Relaxed structures from a DFT study of Zr on Al's site at the antiphase boundary on (110) in RhAl (Pm-3m)

They can include metastable forms and reference structures, such as a clean host or a free molecule. Learned potentials proposed many of the starting structures, and made any amorphous part.

A guest at one site (Al65Rh66Zr), relaxed in r2SCAN:
132
Lattice="0 8.4251 0 -8.9361 0 0 -1.4894 0.828 23.3657" pbc="T T T"
Rh -8.933 1.667 0.915
Rh -5.955 1.667 0.916
Rh -2.975 1.667 0.915
Al -7.444 3.773 0.92
Al -4.465 3.773 0.92
Al -1.486 3.773 0.92
Rh -8.933 5.88 0.915
Rh -5.954 5.879 0.916
Rh -2.975 5.879 0.916
Al -7.444 7.985 0.918
Al -4.465 7.985 0.919
Al -1.486 7.985 0.918
Al -7.444 1.665 3.025
Al -4.465 1.665 3.02
Al -1.486 1.665 3.025
Rh -8.933 3.772 3.01
Rh -5.954 3.771 3.011
Rh -2.976 3.771 3.01
Al -7.444 5.876 3.024
Al -4.465 5.875 3.024
Al -1.486 5.876 3.024
Rh -8.933 7.985 3.008
Rh -5.955 7.983 3.008
Rh -2.975 7.983 3.008
Rh -8.934 1.664 5.103
Rh -5.951 1.661 5.1
Rh -2.98 1.661 5.1
Al -7.445 3.767 5.13
Al -4.465 3.765 5.13
Al -1.486 3.767 5.13
Rh -8.934 5.876 5.101
Rh -5.955 5.872 5.103
Rh -2.976 5.872 5.103
Al -7.445 7.978 5.125
Al -4.465 7.978 5.117
Al -1.486 7.978 5.125
Al -7.427 1.65 7.233
Al -1.503 1.649 7.235
Rh -8.934 3.762 7.184
Rh -5.954 3.753 7.186
Rh -2.977 3.753 7.186
Al -4.465 5.856 7.25
Rh -8.934 7.972 7.172
Rh -5.947 7.965 7.175
Rh -2.984 7.966 7.176
Al -4.464 1.648 7.269
Al -7.445 5.855 7.258
Al -1.484 5.855 7.258
Rh -8.93 1.586 9.231
Rh -5.967 1.575 9.301
Rh -2.96 1.574 9.303
Rh -8.932 5.807 9.299
Rh -5.936 5.775 9.29
Rh -2.991 5.775 9.29
Al -7.383 7.875 9.304
Al -1.549 7.874 9.305
Al -7.442 3.712 9.37
Al -4.466 3.674 9.377
Al -1.489 3.712 9.369
Al -4.467 7.908 9.37
Zr -8.936 0.437 11.551
Al -5.92 0.456 11.608
Al -3.011 0.455 11.609
Al -8.932 4.676 11.611
Al -5.91 4.667 11.603
Al -3.019 4.666 11.604
Rh -7.41 2.625 11.7
Rh -4.467 2.572 11.706
Rh -1.522 2.626 11.699
Rh -7.404 6.742 11.696
Rh -1.53 6.741 11.699
Rh -4.467 6.799 11.701
Al -2.988 2.517 13.75
Al -8.934 6.71 13.75
Al -5.946 6.722 13.749
Al -2.985 6.722 13.749
Al -8.933 2.531 13.753
Al -5.942 2.517 13.75
Rh -7.438 4.62 13.808
Rh -4.465 4.619 13.809
Rh -1.491 4.619 13.809
Rh -7.417 8.834 13.833
Rh -4.465 8.829 13.82
Rh -1.513 8.834 13.835
Rh -7.441 2.503 15.899
Rh -4.464 2.504 15.901
Rh -1.488 2.502 15.9
Al -8.933 4.61 15.866
Al -5.957 4.609 15.869
Al -2.973 4.609 15.869
Rh -7.442 6.714 15.9
Rh -4.465 6.71 15.899
Rh -1.488 6.714 15.901
Al -8.933 8.821 15.869
Al -5.944 8.821 15.888
Al -2.986 8.821 15.888
Al -8.933 2.501 17.976
Al -5.955 2.501 17.979
Al -2.974 2.501 17.979
Rh -7.444 4.605 17.99
Rh -4.465 4.605 17.99
Rh -1.486 4.605 17.991
Al -8.933 6.71 17.976
Al -5.955 6.71 17.978
Al -2.975 6.71 17.979
Rh -7.445 8.817 17.99
Rh -4.465 8.817 17.997
Rh -1.485 8.817 17.992
Rh -7.444 2.497 20.085
Rh -4.465 2.497 20.086
Rh -1.486 2.497 20.085
Al -8.933 4.603 20.081
Al -5.954 4.604 20.081
Al -2.976 4.604 20.081
Rh -7.444 6.71 20.085
Rh -4.465 6.709 20.086
Rh -1.486 6.709 20.085
Al -8.933 8.816 20.083
Al -5.956 8.816 20.084
Al -2.974 8.816 20.084
Al -8.933 2.496 22.183
Al -5.955 2.496 22.184
Al -2.975 2.496 22.183
Rh -7.444 4.602 22.183
Rh -4.465 4.602 22.184
Rh -1.486 4.602 22.183
Al -8.933 6.708 22.183
Al -5.955 6.708 22.184
Al -2.975 6.708 22.183
Rh -7.444 8.815 22.184
Rh -4.465 8.815 22.183
Rh -1.486 8.815 22.183

A guest at one site (Al65Rh66Zr), relaxed in r2SCAN:
132
Lattice="0 8.4251 0 -8.9361 0 0 -1.4894 0.828 23.3657" pbc="T T T"
Rh -8.933 1.666 0.922
Rh -5.954 1.666 0.921
Rh -2.976 1.666 0.922
Al -7.444 3.772 0.925
Al -4.466 3.772 0.925
Al -1.486 3.772 0.925
Rh -8.933 5.879 0.921
Rh -5.955 5.879 0.921
Rh -2.976 5.879 0.921
Al -7.444 7.984 0.926
Al -4.466 7.984 0.926
Al -1.486 7.984 0.926
Al -7.444 1.664 3.029
Al -4.466 1.664 3.029
Al -1.486 1.664 3.029
Rh -8.933 3.772 3.015
Rh -5.955 3.771 3.014
Rh -2.976 3.771 3.014
Al -7.444 5.877 3.03
Al -4.466 5.877 3.029
Al -1.486 5.877 3.03
Rh -8.933 7.984 3.015
Rh -5.955 7.984 3.015
Rh -2.975 7.984 3.015
Rh -8.934 1.663 5.106
Rh -5.956 1.663 5.105
Rh -2.976 1.662 5.105
Al -7.443 3.768 5.132
Al -4.466 3.768 5.13
Al -1.487 3.768 5.132
Rh -8.934 5.875 5.107
Rh -5.955 5.875 5.105
Rh -2.976 5.875 5.105
Al -7.444 7.979 5.134
Al -4.466 7.979 5.132
Al -1.486 7.979 5.134
Al -4.465 1.65 7.246
Rh -8.934 3.758 7.184
Rh -5.954 3.759 7.183
Rh -2.978 3.758 7.182
Rh -8.934 7.971 7.189
Rh -5.954 7.967 7.184
Rh -2.977 7.967 7.183
Al -7.442 1.649 7.258
Al -1.487 1.649 7.257
Al -7.443 5.864 7.257
Al -4.465 5.862 7.255
Al -1.487 5.864 7.257
Rh -8.933 1.582 9.287
Rh -5.942 1.573 9.276
Rh -2.984 1.573 9.274
Al -7.439 3.709 9.342
Al -1.492 3.709 9.344
Rh -8.931 5.795 9.288
Rh -5.95 5.793 9.287
Rh -2.977 5.793 9.287
Al -4.467 3.696 9.367
Al -7.438 7.914 9.366
Al -4.466 7.91 9.368
Al -1.494 7.913 9.367
Al -8.933 0.428 11.558
Al -5.939 0.451 11.586
Al -2.99 0.452 11.586
Rh -7.391 2.583 11.618
Rh -1.542 2.584 11.621
Al -8.933 4.688 11.568
Al -5.94 4.683 11.587
Al -2.989 4.682 11.588
Rh -4.468 2.584 11.68
Rh -7.437 6.795 11.684
Rh -4.466 6.795 11.684
Rh -1.497 6.795 11.685
Zr -8.932 2.515 13.709
Al -5.922 2.509 13.727
Al -3.008 2.508 13.727
Al -8.934 6.723 13.72
Al -5.921 6.723 13.726
Al -3.009 6.723 13.726
Rh -4.464 4.616 13.801
Rh -7.406 4.664 13.791
Rh -1.523 4.663 13.792
Rh -7.409 8.781 13.792
Rh -4.464 8.827 13.801
Rh -1.52 8.781 13.794
Rh -7.406 2.497 15.937
Rh -4.464 2.497 15.902
Rh -1.523 2.496 15.938
Al -8.933 4.623 15.887
Al -5.947 4.607 15.873
Al -2.981 4.606 15.873
Rh -7.438 6.708 15.895
Rh -4.464 6.709 15.896
Rh -1.49 6.708 15.896
Al -8.933 8.799 15.883
Al -5.948 8.814 15.872
Al -2.981 8.814 15.873
Al -8.933 2.495 17.984
Al -5.941 2.495 18.002
Al -2.988 2.495 18.002
Rh -7.441 4.603 18
Rh -4.465 4.604 17.995
Rh -1.489 4.603 18.001
Al -8.933 6.708 17.981
Al -5.957 6.708 17.98
Al -2.973 6.708 17.981
Rh -7.442 8.81 17.999
Rh -4.465 8.81 17.995
Rh -1.488 8.81 18
Rh -7.445 2.494 20.093
Rh -4.465 2.494 20.098
Rh -1.485 2.494 20.094
Al -8.933 4.602 20.088
Al -5.955 4.603 20.089
Al -2.976 4.603 20.09
Rh -7.444 6.706 20.092
Rh -4.465 6.706 20.09
Rh -1.487 6.706 20.093
Al -8.933 8.811 20.087
Al -5.955 8.811 20.089
Al -2.976 8.811 20.089
Al -8.933 2.494 22.192
Al -5.956 2.494 22.192
Al -2.974 2.494 22.192
Rh -7.444 4.6 22.189
Rh -4.465 4.6 22.19
Rh -1.486 4.6 22.19
Al -8.933 6.707 22.189
Al -5.954 6.707 22.189
Al -2.976 6.707 22.189
Rh -7.444 8.813 22.189
Rh -4.465 8.813 22.19
Rh -1.486 8.813 22.19

A guest at one site (Al65Rh66Zr), relaxed in r2SCAN:
132
Lattice="0 8.4251 0 -8.9361 0 0 -1.4894 0.828 23.3657" pbc="T T T"
Rh -8.933 1.666 0.928
Rh -5.955 1.666 0.927
Rh -2.976 1.666 0.928
Al -7.444 3.772 0.931
Al -4.466 3.772 0.931
Al -1.487 3.772 0.931
Rh -8.933 5.878 0.928
Rh -5.955 5.878 0.927
Rh -2.976 5.878 0.928
Al -7.444 7.984 0.934
Al -4.467 7.984 0.934
Al -1.485 7.984 0.935
Al -7.444 1.665 3.036
Al -4.466 1.665 3.036
Al -1.487 1.665 3.036
Rh -8.934 3.772 3.02
Rh -5.955 3.771 3.021
Rh -2.976 3.772 3.021
Al -7.444 5.877 3.036
Al -4.466 5.877 3.036
Al -1.487 5.877 3.036
Rh -8.934 7.984 3.021
Rh -5.955 7.984 3.021
Rh -2.976 7.984 3.021
Rh -8.934 1.663 5.111
Rh -5.956 1.662 5.111
Rh -2.977 1.662 5.111
Al -7.445 3.768 5.14
Al -4.467 3.768 5.139
Al -1.487 3.767 5.14
Rh -8.935 5.875 5.112
Rh -5.956 5.875 5.112
Rh -2.977 5.875 5.112
Al -7.445 7.979 5.139
Al -4.466 7.979 5.139
Al -1.487 7.979 5.139
Rh -8.934 3.757 7.192
Rh -5.956 3.757 7.191
Rh -2.977 3.757 7.191
Rh -8.935 7.969 7.19
Rh -5.956 7.969 7.191
Rh -2.977 7.969 7.19
Al -7.444 1.651 7.26
Al -4.466 1.65 7.258
Al -1.486 1.65 7.259
Al -7.444 5.861 7.263
Al -4.466 5.861 7.26
Al -1.486 5.861 7.262
Rh -8.932 1.578 9.287
Rh -5.95 1.579 9.285
Rh -2.976 1.579 9.284
Rh -8.933 5.79 9.292
Rh -5.952 5.789 9.29
Rh -2.976 5.788 9.29
Al -7.445 3.701 9.371
Al -4.466 3.7 9.371
Al -1.487 3.7 9.371
Al -7.445 7.912 9.366
Al -4.466 7.907 9.363
Al -1.487 7.912 9.367
Al -8.932 0.462 11.577
Al -5.937 0.462 11.562
Al -2.991 0.462 11.562
Al -8.932 4.672 11.589
Al -5.953 4.675 11.59
Al -2.975 4.674 11.59
Rh -7.44 2.587 11.669
Rh -4.466 2.587 11.675
Rh -1.491 2.587 11.67
Rh -7.44 6.797 11.666
Rh -4.466 6.796 11.677
Rh -1.493 6.797 11.667
Al -8.933 2.533 13.683
Al -5.946 2.517 13.704
Al -2.984 2.517 13.704
Al -8.933 6.699 13.68
Al -5.946 6.715 13.706
Al -2.984 6.715 13.707
Rh -7.4 8.827 13.73
Rh -1.527 8.827 13.731
Rh -7.437 4.616 13.783
Rh -4.464 4.616 13.783
Rh -1.492 4.616 13.784
Rh -4.464 8.828 13.78
Zr -8.931 8.819 15.844
Rh -7.405 2.545 15.879
Rh -4.464 2.499 15.883
Rh -1.523 2.544 15.88
Al -8.933 4.605 15.852
Al -5.923 4.605 15.853
Al -3.006 4.605 15.853
Rh -7.407 6.662 15.879
Rh -4.464 6.708 15.883
Rh -1.521 6.663 15.88
Al -5.92 8.817 15.853
Al -3.008 8.817 15.853
Al -8.932 2.518 17.999
Al -5.947 2.497 17.982
Al -2.981 2.497 17.982
Rh -7.437 4.6 17.992
Rh -4.464 4.6 17.991
Rh -1.492 4.6 17.993
Al -8.933 6.684 17.999
Al -5.948 6.705 17.982
Al -2.981 6.705 17.982
Rh -7.408 8.812 18.035
Rh -4.464 8.813 17.996
Rh -1.52 8.813 18.036
Rh -7.441 2.496 20.099
Rh -4.465 2.497 20.094
Rh -1.489 2.496 20.1
Al -8.933 4.6 20.091
Al -5.957 4.6 20.091
Al -2.973 4.6 20.091
Rh -7.441 6.704 20.099
Rh -4.465 6.703 20.094
Rh -1.489 6.704 20.1
Al -8.933 8.812 20.097
Al -5.941 8.813 20.113
Al -2.989 8.813 20.113
Al -8.933 2.495 22.195
Al -5.955 2.496 22.197
Al -2.976 2.496 22.197
Rh -7.444 4.6 22.196
Rh -4.465 4.6 22.193
Rh -1.487 4.6 22.196
Al -8.933 6.705 22.195
Al -5.955 6.704 22.197
Al -2.976 6.704 22.198
Rh -7.444 8.813 22.197
Rh -4.465 8.812 22.201
Rh -1.486 8.813 22.198

A guest at one site (Al65Rh66Zr), relaxed in r2SCAN:
132
Lattice="0 8.4251 0 -8.9361 0 0 -1.4894 0.828 23.3657" pbc="T T T"
Rh -8.937 1.668 0.943
Rh -5.951 1.669 0.942
Rh -2.976 1.669 0.935
Al -7.444 3.772 0.942
Al -4.468 3.772 0.941
Al -1.484 3.772 0.941
Rh -8.937 5.876 0.943
Rh -5.951 5.876 0.942
Rh -2.976 5.875 0.936
Al -7.444 7.985 0.949
Al -4.452 7.984 0.962
Al -1.499 7.985 0.963
Al -7.444 1.666 3.048
Rh -8.934 3.772 3.034
Rh -5.955 3.772 3.034
Rh -2.976 3.772 3.031
Al -7.444 5.876 3.048
Al -4.466 5.875 3.05
Rh -8.933 7.984 3.036
Rh -5.955 7.984 3.035
Rh -2.976 7.984 3.039
Al -4.466 1.667 3.05
Al -1.487 1.667 3.05
Al -1.487 5.875 3.05
Rh -8.934 1.663 5.125
Rh -5.956 1.663 5.124
Rh -2.977 1.663 5.125
Rh -8.934 5.876 5.125
Rh -5.956 5.876 5.124
Rh -2.977 5.875 5.125
Al -7.445 3.768 5.152
Al -4.466 3.767 5.152
Al -1.488 3.767 5.152
Al -7.444 7.98 5.155
Al -4.468 7.98 5.156
Al -1.486 7.98 5.156
Rh -8.935 3.757 7.203
Rh -5.956 3.757 7.203
Rh -2.977 3.757 7.204
Rh -8.934 7.969 7.205
Rh -5.955 7.97 7.205
Rh -2.976 7.969 7.204
Al -7.444 1.65 7.275
Al -1.486 1.65 7.274
Al -4.466 1.65 7.274
Al -7.443 5.862 7.275
Al -4.466 5.862 7.275
Al -1.486 5.862 7.275
Rh -8.932 1.577 9.302
Rh -5.954 1.578 9.301
Rh -2.975 1.577 9.301
Rh -8.932 5.788 9.301
Rh -5.953 5.789 9.302
Rh -2.974 5.789 9.302
Al -7.445 3.7 9.383
Al -4.466 3.7 9.383
Al -1.487 3.699 9.384
Al -7.444 7.912 9.383
Al -4.467 7.912 9.383
Al -1.487 7.912 9.383
Al -8.932 0.46 11.595
Al -5.955 0.461 11.594
Al -2.973 0.46 11.594
Al -8.932 4.673 11.598
Al -5.953 4.673 11.598
Al -2.975 4.673 11.599
Rh -7.446 2.583 11.68
Rh -4.466 2.585 11.68
Rh -1.487 2.584 11.68
Rh -7.444 6.796 11.681
Rh -4.466 6.796 11.678
Rh -1.488 6.796 11.68
Al -8.933 2.512 13.708
Al -5.954 2.513 13.706
Al -2.976 2.513 13.706
Al -8.933 6.721 13.708
Al -5.953 6.72 13.706
Al -2.976 6.72 13.706
Rh -7.442 4.616 13.778
Rh -4.464 4.616 13.782
Rh -1.485 4.616 13.778
Rh -7.443 8.828 13.776
Rh -4.464 8.828 13.77
Rh -1.485 8.828 13.777
Al -8.932 4.605 15.831
Al -5.956 4.605 15.832
Al -2.973 4.605 15.832
Al -8.933 8.817 15.825
Al -5.94 8.818 15.81
Al -2.988 8.818 15.811
Rh -7.439 2.499 15.856
Rh -4.464 2.499 15.863
Rh -1.488 2.5 15.857
Rh -7.439 6.707 15.856
Rh -4.464 6.707 15.863
Rh -1.489 6.707 15.857
Al -8.932 2.521 17.922
Al -5.948 2.499 17.943
Al -2.982 2.499 17.944
Al -8.933 6.681 17.922
Al -5.948 6.704 17.944
Al -2.981 6.704 17.944
Rh -7.408 8.813 17.915
Rh -1.522 8.813 17.916
Rh -7.437 4.601 17.96
Rh -4.465 4.601 17.962
Rh -1.493 4.6 17.961
Rh -4.465 8.813 17.959
Rh -7.408 2.543 20.075
Rh -4.465 2.497 20.077
Rh -1.522 2.542 20.077
Al -8.933 4.6 20.072
Al -5.925 4.6 20.072
Al -3.005 4.6 20.072
Rh -7.408 6.657 20.076
Rh -4.465 6.703 20.077
Rh -1.522 6.657 20.077
Zr -8.933 8.813 20.07
Al -5.92 8.813 20.073
Al -3.009 8.813 20.073
Al -8.933 2.52 22.219
Al -5.949 2.497 22.198
Al -2.981 2.497 22.199
Rh -7.437 4.6 22.197
Rh -4.465 4.6 22.195
Rh -1.493 4.6 22.198
Al -8.933 6.68 22.22
Al -5.949 6.703 22.198
Al -2.981 6.703 22.199
Rh -7.409 8.813 22.24
Rh -4.464 8.813 22.2
Rh -1.52 8.812 22.241

A guest at one site (Al65Rh66Zr), relaxed in r2SCAN:
132
Lattice="0 8.4251 0 -8.9361 0 0 -1.4894 0.828 23.3657" pbc="T T T"
Rh -2.975 1.666 0.937
Al -4.459 3.775 0.94
Al -1.492 3.775 0.94
Rh -8.94 5.879 0.936
Rh -5.947 5.879 0.935
Rh -2.975 5.879 0.933
Al -4.459 7.981 0.94
Al -1.492 7.981 0.941
Rh -8.968 1.666 0.98
Rh -5.92 1.666 0.978
Al -7.444 3.798 0.962
Al -7.444 7.958 0.962
Rh -8.937 3.774 3.042
Rh -5.951 3.774 3.041
Rh -2.976 3.775 3.035
Rh -8.937 7.982 3.042
Rh -5.951 7.982 3.041
Rh -2.976 7.982 3.035
Al -7.444 1.665 3.059
Al -4.452 1.665 3.073
Al -1.5 1.665 3.073
Al -7.444 5.878 3.053
Al -4.468 5.877 3.052
Al -1.484 5.877 3.052
Rh -8.934 1.663 5.133
Rh -5.956 1.663 5.132
Rh -2.976 1.663 5.137
Rh -8.935 5.875 5.131
Rh -5.956 5.876 5.131
Rh -2.977 5.875 5.128
Al -7.444 3.769 5.159
Al -4.466 3.77 5.161
Al -1.487 3.77 5.161
Al -7.444 7.979 5.159
Al -4.466 7.978 5.161
Al -1.487 7.977 5.161
Rh -8.934 3.757 7.21
Rh -5.956 3.757 7.21
Rh -2.977 3.757 7.211
Rh -8.934 7.97 7.211
Rh -5.956 7.97 7.21
Rh -2.977 7.969 7.211
Al -7.443 1.65 7.283
Al -4.467 1.65 7.283
Al -1.485 1.65 7.284
Al -7.444 5.863 7.281
Al -4.465 5.862 7.281
Al -1.487 5.863 7.28
Rh -8.931 1.577 9.31
Rh -5.952 1.577 9.309
Rh -2.975 1.576 9.308
Rh -8.933 5.789 9.307
Rh -5.953 5.789 9.308
Rh -2.974 5.789 9.308
Al -7.444 3.701 9.389
Al -4.466 3.7 9.39
Al -1.487 3.7 9.39
Al -7.444 7.912 9.391
Al -4.467 7.912 9.39
Al -1.487 7.912 9.391
Al -8.933 0.459 11.605
Al -5.954 0.46 11.604
Al -2.975 0.46 11.604
Al -8.933 4.673 11.604
Al -5.954 4.673 11.604
Al -2.974 4.673 11.604
Rh -7.446 2.583 11.685
Rh -4.466 2.584 11.686
Rh -1.488 2.583 11.686
Rh -7.444 6.795 11.687
Rh -4.467 6.796 11.686
Rh -1.488 6.796 11.687
Al -8.934 2.51 13.711
Al -5.956 2.51 13.71
Al -2.974 2.51 13.711
Al -8.933 6.722 13.714
Al -5.954 6.722 13.714
Al -2.976 6.723 13.714
Rh -7.443 4.615 13.784
Rh -4.464 4.616 13.784
Rh -1.485 4.615 13.784
Rh -7.443 8.828 13.784
Rh -4.464 8.828 13.784
Rh -1.485 8.828 13.785
Al -8.933 4.606 15.836
Al -5.954 4.608 15.834
Al -2.975 4.607 15.834
Al -8.933 8.816 15.836
Al -5.954 8.815 15.834
Al -2.975 8.815 15.834
Rh -7.443 2.497 15.862
Rh -4.465 2.497 15.858
Rh -1.485 2.497 15.863
Rh -7.442 6.709 15.863
Rh -4.464 6.709 15.867
Rh -1.485 6.709 15.863
Al -8.933 2.495 17.935
Al -5.941 2.495 17.921
Al -2.988 2.495 17.922
Al -8.933 6.707 17.942
Al -5.957 6.708 17.943
Al -2.973 6.708 17.943
Rh -7.44 4.603 17.952
Rh -4.465 4.603 17.96
Rh -1.489 4.603 17.953
Rh -7.44 8.811 17.952
Rh -4.465 8.81 17.96
Rh -1.49 8.81 17.953
Rh -7.409 2.494 20.015
Rh -1.521 2.494 20.016
Al -8.933 4.627 20.033
Al -8.933 8.787 20.033
Rh -4.466 2.494 20.058
Al -5.949 4.604 20.054
Al -2.982 4.604 20.054
Rh -7.437 6.706 20.058
Rh -4.466 6.706 20.061
Rh -1.494 6.706 20.06
Al -5.949 8.81 20.054
Al -2.982 8.81 20.055
Zr -8.933 2.494 22.18
Al -5.921 2.494 22.18
Al -3.009 2.494 22.18
Rh -7.408 4.65 22.179
Rh -4.465 4.603 22.18
Rh -1.522 4.65 22.181
Al -8.933 6.706 22.18
Al -5.925 6.707 22.18
Al -3.005 6.706 22.18
Rh -7.408 8.763 22.179
Rh -4.465 8.81 22.18
Rh -1.522 8.763 22.181
